Relaxed surfaces of GaScOs2 (Fm-3m)

Miller indices refer to the conventional cell with roughly a = 6.2 Å. A slab's termination, or an adsorbate's site, needn't be the most stable one. Unless it was free, the lattice is the bulk crystal's, which may come from another functional.

A (311) slab (14 Ga, 28 Os and 14 Sc atoms), relaxed in r2SCAN with the first 22 atoms held:
56
Lattice="7.6206 0 0 2.5402 8.4249 0 0 0 28.0325" pbc="T T F"
Os 7.621 2.298 11.671
Os 8.891 6.51 11.671
Ga 5.08 3.064 12.14
Ga 6.351 7.276 12.14
Os 2.54 3.83 12.609
Os 3.81 8.042 12.609
Sc 6.351 0.383 13.078
Sc 7.621 4.595 13.078
Os 3.81 1.149 13.547
Os 5.08 5.361 13.547
Ga 1.27 1.915 14.016
Ga 2.54 6.127 14.016
Os 6.351 2.681 14.485
Os 7.621 6.893 14.485
Sc 3.81 3.447 14.954
Sc 5.08 7.659 14.954
Os 0 0 15.423
Os 1.27 4.212 15.423
Ga 5.08 0.766 15.892
Ga 6.351 4.978 15.892
Os 2.54 1.532 16.361
Os 3.81 5.744 16.361
Sc 2.285 3.813 7.549
Sc 8.723 8.199 8.054
Ga 3.643 1.381 8.407
Ga 4.936 5.33 8.372
Os 7.614 5.504 8.7
Os 4.128 7.879 8.651
Os 1.142 1.841 8.874
Os 2.391 6.111 8.902
Sc 6.32 2.792 9.117
Os 6.325 7.405 9.471
Os 3.791 3.5 9.773
Ga 1.345 4.079 10.41
Ga 7.55 0.043 10.505
Os 5.102 0.756 10.571
Os 6.439 4.925 10.699
Sc 2.539 1.449 11.167
Sc 3.897 5.846 11.173
Sc 7.621 2.381 16.865
Sc 8.804 6.408 16.86
Os 6.262 7.329 17.334
Os 5.058 3.074 17.461
Ga 2.611 3.787 17.527
Ga 3.735 8.175 17.622
Os 6.37 0.33 18.259
Os 6.376 4.849 18.561
Sc 3.84 1.038 18.915
Os 2.689 6.143 19.131
Os 1.398 1.989 19.158
Os 5.087 6.75 19.333
Os 8.573 4.375 19.381
Ga 6.518 2.448 19.625
Ga 7.765 6.925 19.66
Sc 3.978 4.056 19.979
Sc 0.256 0.016 20.484

A (311) slab (7 Ga, 14 Os and 7 Sc atoms), relaxed in r2SCAN with the first 10 atoms held:
28
Lattice="4.3998 0 0 -2.1999 7.2962 0 0 0 27.5634" pbc="T T F"
Os 0 5.306 11.671
Sc 0 2.653 12.14
Os 0 0 12.609
Ga 2.2 4.643 13.078
Os 2.2 1.99 13.547
Sc 0 6.633 14.016
Os 0 3.98 14.485
Ga 0 1.327 14.954
Os 2.2 5.97 15.423
Sc 2.2 3.316 15.892
Ga 0 0.077 7.617
Os 2.2 4.899 8.124
Sc 2.2 2.006 8.287
Os 0 6.126 8.374
Ga 0 3.85 9.433
Os 0 1.344 9.701
Sc 2.2 6.013 10.357
Os 2.2 3.29 10.627
Ga 2.2 0.688 11.219
Os 2.2 0.706 16.338
Ga 0 5.282 16.89
Os 0 2.657 17.406
Sc 2.2 7.257 17.551
Os 2.2 4.671 18.374
Ga 2.2 2.095 18.676
Os 0 6.893 19.29
Sc 0 3.992 19.715
Os 0 0.637 19.856

A (331) slab (16 Ga, 32 Os and 16 Sc atoms), relaxed in r2SCAN with the first 22 atoms held:
64
Lattice="8.7995 0 0 2.1999 9.5891 0 0 0 26.3198" pbc="T T F"
Os 2.2 5.552 11.376
Os 6.6 5.552 11.376
Sc 4.4 4.037 11.732
Sc 8.8 4.037 11.732
Os 2.2 2.523 12.089
Os 6.6 2.523 12.089
Ga 4.4 1.009 12.446
Ga 8.8 1.009 12.446
Os 4.4 9.084 12.803
Os 8.8 9.084 12.803
Sc 2.2 7.57 13.16
Sc 6.6 7.57 13.16
Os 4.4 6.056 13.517
Os 8.8 6.056 13.517
Ga 2.2 4.542 13.874
Ga 6.6 4.542 13.874
Os 4.4 3.028 14.23
Os 8.8 3.028 14.23
Sc 2.2 1.514 14.587
Sc 6.6 1.514 14.587
Os 0 0 14.944
Os 4.4 0 14.944
Sc 4.399 2.981 7.628
Sc 1.993 5.626 7.612
Ga 2.229 9.414 7.692
Os 2.039 1.353 8.001
Os 6.694 1.317 8.106
Ga 6.513 9.546 8.221
Os 4.265 8.099 8.598
Os 8.885 8.268 8.568
Os 8.78 2.532 8.731
Sc 6.655 6.554 8.795
Os 4.169 5.281 9.229
Os 8.931 4.954 9.292
Os 2.153 7.253 9.513
Ga 6.443 3.654 9.594
Ga 2.347 3.453 9.664
Os 4.455 1.917 9.972
Sc 1.901 0.484 10.355
Sc 6.966 0.46 10.407
Os 6.604 8.641 10.635
Ga 4.52 7.121 11.121
Ga 8.675 7.083 11.073
Ga 4.279 8.02 15.199
Ga 8.924 8.058 15.247
Os 2.196 6.499 15.685
Sc 8.433 5.092 15.913
Sc 4.698 5.067 15.964
Os 2.144 3.635 16.348
Ga 8.956 1.898 16.726
Ga 4.253 2.099 16.656
Os 6.647 7.888 16.807
Os 6.468 0.598 17.028
Os 2.43 0.27 17.091
Sc 2.144 8.586 17.524
Os 6.619 3.019 17.589
Os 4.535 7.042 17.721
Os 8.714 6.872 17.751
Ga 2.287 5.594 18.099
Os 8.705 4.234 18.214
Os 4.561 4.199 18.319
Ga 6.57 5.727 18.628
Sc 2.2 2.571 18.691
Sc 6.807 9.515 18.707

A (111) slab (8 Ga, 16 Os and 8 Sc atoms), relaxed in r2SCAN with the first 14 atoms held:
32
Lattice="4.3998 0 0 0 7.6206 0 0 0 29.2696" pbc="T T F"
Ga 0 2.54 11.94
Ga 2.2 6.351 11.94
Os 2.2 1.27 12.839
Os 0 5.08 12.839
Sc 0 0 13.737
Sc 2.2 3.81 13.737
Os 0 2.54 14.635
Os 2.2 6.351 14.635
Ga 2.2 1.27 15.533
Ga 0 5.08 15.533
Os 0 0 16.431
Os 2.2 3.81 16.431
Sc 0 2.54 17.329
Sc 2.2 6.351 17.329
Os 0 4.975 7.897
Ga 2.2 3.412 8.221
Ga 0 0.024 8.5
Os 2.2 5.951 8.639
Os 0 2.661 9.116
Sc 2.2 1.147 9.93
Sc 0 5.147 10.34
Os 2.2 3.708 10.996
Os 0 0.058 11.113
Os 2.2 1.188 18.237
Os 0 5.087 18.401
Ga 2.2 3.728 18.893
Ga 0 0.041 19.055
Os 2.2 6.489 20.093
Os 0 3.703 20.549
Sc 2.2 1.54 20.812
Os 2.2 4.349 21.376
Sc 0 6.203 21.589

A (211) slab (9 Ga, 18 Os and 9 Sc atoms), relaxed in r2SCAN with the first 12 atoms held:
36
Lattice="4.3998 0 0 0 10.7772 0 0 0 25.0608" pbc="T T F"
Ga 0 0 11.26
Os 0 2.694 11.26
Sc 0 5.389 11.26
Os 0 8.083 11.26
Sc 2.2 1.796 12.53
Os 2.2 4.49 12.53
Ga 2.2 7.185 12.53
Os 2.2 9.879 12.53
Os 0 0.898 13.801
Ga 0 3.592 13.801
Os 0 6.287 13.801
Sc 0 8.981 13.801
Ga 2.2 10.255 7.105
Sc 2.2 4.953 7.218
Os 2.2 7.702 7.807
Os 0 8.818 7.765
Os 2.2 2.44 8.061
Sc 0 0.671 8.426
Os 0 3.619 8.518
Ga 0 6.3 8.554
Os 2.2 6.44 9.913
Sc 2.2 9.221 9.945
Os 2.2 1.137 10.061
Ga 2.2 3.851 10.172
Ga 2.2 10.518 14.889
Os 2.2 2.455 15
Sc 2.2 5.149 15.116
Os 2.2 7.929 15.147
Ga 0 8.069 16.507
Os 0 10.75 16.543
Sc 0 2.921 16.635
Os 2.2 1.152 17
Os 0 5.551 17.296
Os 2.2 6.668 17.254
Sc 2.2 9.416 17.842
Ga 2.2 4.115 17.956

A (210) slab (16 Ga, 32 Os and 16 Sc atoms), relaxed in r2SCAN with the first 20 atoms held:
64
Lattice="6.2222 0 0 0 13.9133 0 0 0 26.0306" pbc="T T F"
Ga 0 1.391 11.624
Sc 3.111 1.391 11.624
Sc 0 8.348 11.624
Ga 3.111 8.348 11.624
Os 1.556 6.261 12.32
Os 4.667 6.261 12.32
Os 1.556 13.218 12.32
Os 4.667 13.218 12.32
Sc 0 4.174 13.015
Ga 3.111 4.174 13.015
Ga 0 11.131 13.015
Sc 3.111 11.131 13.015
Os 1.556 2.087 13.711
Os 4.667 2.087 13.711
Os 1.556 9.044 13.711
Os 4.667 9.044 13.711
Sc 0 0 14.407
Ga 3.111 0 14.407
Ga 0 6.957 14.407
Sc 3.111 6.957 14.407
Sc 3.111 13.838 7.522
Ga 0 13.433 7.745
Sc 3.111 9.087 8.262
Os 1.217 5.149 8.407
Os 5.006 5.149 8.407
Sc 0 2.639 8.476
Os 1.702 11.516 8.507
Os 4.52 11.516 8.507
Ga 0 9.547 8.554
Ga 3.111 2.889 8.794
Os 1.558 0.738 9.414
Os 4.664 0.738 9.414
Os 1.268 7.406 9.379
Os 4.954 7.406 9.379
Sc 3.111 5.528 10.308
Ga 3.111 12.754 10.344
Sc 0 12.539 10.36
Ga 0 5.417 10.589
Os 1.759 10.397 10.651
Os 4.463 10.397 10.651
Os 1.506 3.405 10.77
Os 4.716 3.405 10.77
Os 1.605 11.899 15.261
Os 4.617 11.899 15.261
Os 1.352 4.907 15.38
Os 4.87 4.907 15.38
Ga 3.111 9.887 15.441
Ga 0 2.551 15.686
Sc 3.111 2.766 15.67
Sc 0 9.777 15.722
Os 1.553 0.653 16.617
Os 4.669 0.653 16.617
Os 1.843 7.899 16.652
Os 4.379 7.899 16.652
Ga 0 12.416 17.237
Os 1.409 3.789 17.524
Os 4.813 3.789 17.524
Ga 3.111 5.758 17.476
Os 1.894 10.156 17.624
Os 4.328 10.156 17.624
Sc 3.111 12.665 17.554
Sc 0 6.217 17.768
Ga 3.111 1.872 18.286
Sc 0 1.467 18.509
